Relaxed structures: P42/mnm SnO2(100) on I41/amd LuVO4(110)

2 cells of SnO2(100) on 1 of LuVO4(110), with [011] along [1-1-1]; the film is strained by +3.4% and −3.4% in the plane and −0.4% along its normal. The learned potential PET-MAD placed the film on the substrate, for up to three pairs of terminations. DFT then relaxed up to 6 Å on each side of the interface, with the rest of the substrate held and the rest of the film rigid, and the same atoms of each slab alone.

The interface (8 Lu, 64 O, 16 Sn and 8 V atoms), relaxed in r2SCAN+rVV10:
96
Lattice="5.8062 0 0 -2.5015 5.2397 0 0 0 51.84" pbc="T T F"
O 4.494 1.158 6.711
O -1.18 4.079 6.707
V -1.25 2.621 7.564
Lu 2.902 0.001 7.821
O 3.132 2.278 8.528
O 0.166 2.966 8.538
O 1.381 0.42 9.282
O 1.921 4.825 9.287
Lu 1.653 2.621 10.136
V 0.002 0 10.193
O -0.198 1.403 11.116
O 3.509 3.83 11.108
O 2.701 1.407 11.729
O 0.605 3.83 11.733
V 2.903 0 12.663
Lu -1.251 2.62 12.663
O 4.271 0.432 13.589
O -0.966 4.808 13.589
O 0.285 2.188 14.193
O 3.02 3.052 14.193
Lu 0 0 15.118
V 1.652 2.62 15.118
O 1.852 1.2 16.045
O 1.453 4.04 16.045
O 4.755 1.2 16.648
O -1.45 4.04 16.648
Lu 2.903 0 17.574
V -1.251 2.62 17.574
O 3.188 2.188 18.5
O 0.117 3.052 18.5
O 1.368 0.432 19.104
O 1.937 4.808 19.104
V 0 0 20.03
Lu 1.652 2.62 20.03
O -0.191 1.423 20.942
O 3.491 3.826 20.96
O 0.566 3.819 21.545
O 2.713 1.429 21.567
V 2.911 0 22.478
Lu -1.244 2.618 22.472
O 4.315 0.395 23.351
O -0.94 4.834 23.438
O 0.307 2.208 24.002
O 3.045 3.019 24.028
V 1.666 2.61 24.925
Lu 5.799 0 24.988
O 1.554 4.028 25.875
O 1.662 1.271 25.988
O 4.288 1.216 26.137
O -1.21 4.136 26.454
Sn 0.399 5.181 27.222
Sn -1.151 2.486 27.593
O 0.457 3.353 28.362
O 4.347 0.693 28.582
O 1.551 0.7 28.716
O 3.23 3.298 28.777
Sn 1.672 2.453 29.783
Sn 3.293 5.09 29.775
O 0.074 1.643 30.746
O 1.762 4.215 30.806
O -1.171 4.251 31.129
O 2.978 1.624 31.154
Sn 4.567 2.457 32.128
Sn 0.413 5.077 32.128
O 4.505 0.669 33.11
O 0.351 3.289 33.11
O 1.602 0.67 33.513
O 3.254 3.29 33.513
Sn 1.665 2.456 34.494
Sn 3.317 5.076 34.494
O 0.073 1.626 35.474
O 1.725 4.245 35.474
O 2.976 1.625 35.88
O -1.178 4.245 35.88
Sn 4.567 2.457 36.86
Sn 0.413 5.077 36.86
O 4.505 0.669 37.842
O 0.351 3.289 37.842
O 1.602 0.67 38.245
O 3.254 3.29 38.245
Sn 1.665 2.456 39.226
Sn 3.317 5.076 39.226
O 0.065 1.635 40.19
O 1.717 4.255 40.19
O 2.96 1.641 40.634
O -1.194 4.261 40.634
Sn 4.573 2.454 41.589
Sn 0.419 5.074 41.589
O 4.56 0.632 42.523
O 0.406 3.252 42.523
O 1.728 0.589 43.082
O 3.38 3.209 43.082
Sn 1.625 2.485 43.973
Sn 3.278 5.105 43.973
O 0.312 1.483 45.052
O 1.964 4.103 45.052

The strained slab of P42/mnm SnO2(100) alone (32 O and 16 Sn atoms), relaxed in r2SCAN+rVV10:
48
Lattice="5.8062 0 0 -2.5015 5.2397 0 0 0 32" pbc="T T F"
O 3.214 1.489 6.636
O -0.94 4.109 6.636
Sn 4.536 2.486 7.711
Sn 0.382 5.106 7.711
O 4.65 0.583 8.593
O 0.496 3.203 8.593
O 1.674 0.629 9.162
O 3.326 3.249 9.162
Sn 1.681 2.455 10.09
Sn 3.333 5.075 10.09
O 0.067 1.642 11.044
O 1.719 4.262 11.044
O 2.977 1.637 11.49
O -1.177 4.257 11.49
Sn 4.58 2.456 12.451
Sn 0.426 5.076 12.451
O 4.518 0.669 13.432
O 0.364 3.289 13.432
O 1.615 0.67 13.835
O 3.267 3.289 13.835
Sn 1.678 2.456 14.817
Sn 3.33 5.076 14.817
O 0.086 1.625 15.796
O 1.738 4.245 15.796
O 2.989 1.625 16.203
O -1.165 4.245 16.203
Sn 4.58 2.456 17.183
Sn 0.426 5.076 17.183
O 4.518 0.669 18.164
O 0.364 3.289 18.164
O 1.615 0.67 18.567
O 3.267 3.289 18.567
Sn 1.678 2.456 19.549
Sn 3.33 5.076 19.549
O 0.078 1.635 20.512
O 1.73 4.255 20.512
O 2.973 1.64 20.957
O -1.181 4.26 20.957
Sn 4.586 2.454 21.912
Sn 0.432 5.074 21.912
O 4.572 0.632 22.846
O 0.419 3.252 22.846
O 1.741 0.588 23.404
O 3.393 3.208 23.404
Sn 1.638 2.485 24.295
Sn 3.29 5.105 24.295
O 0.325 1.483 25.375
O 1.977 4.103 25.375
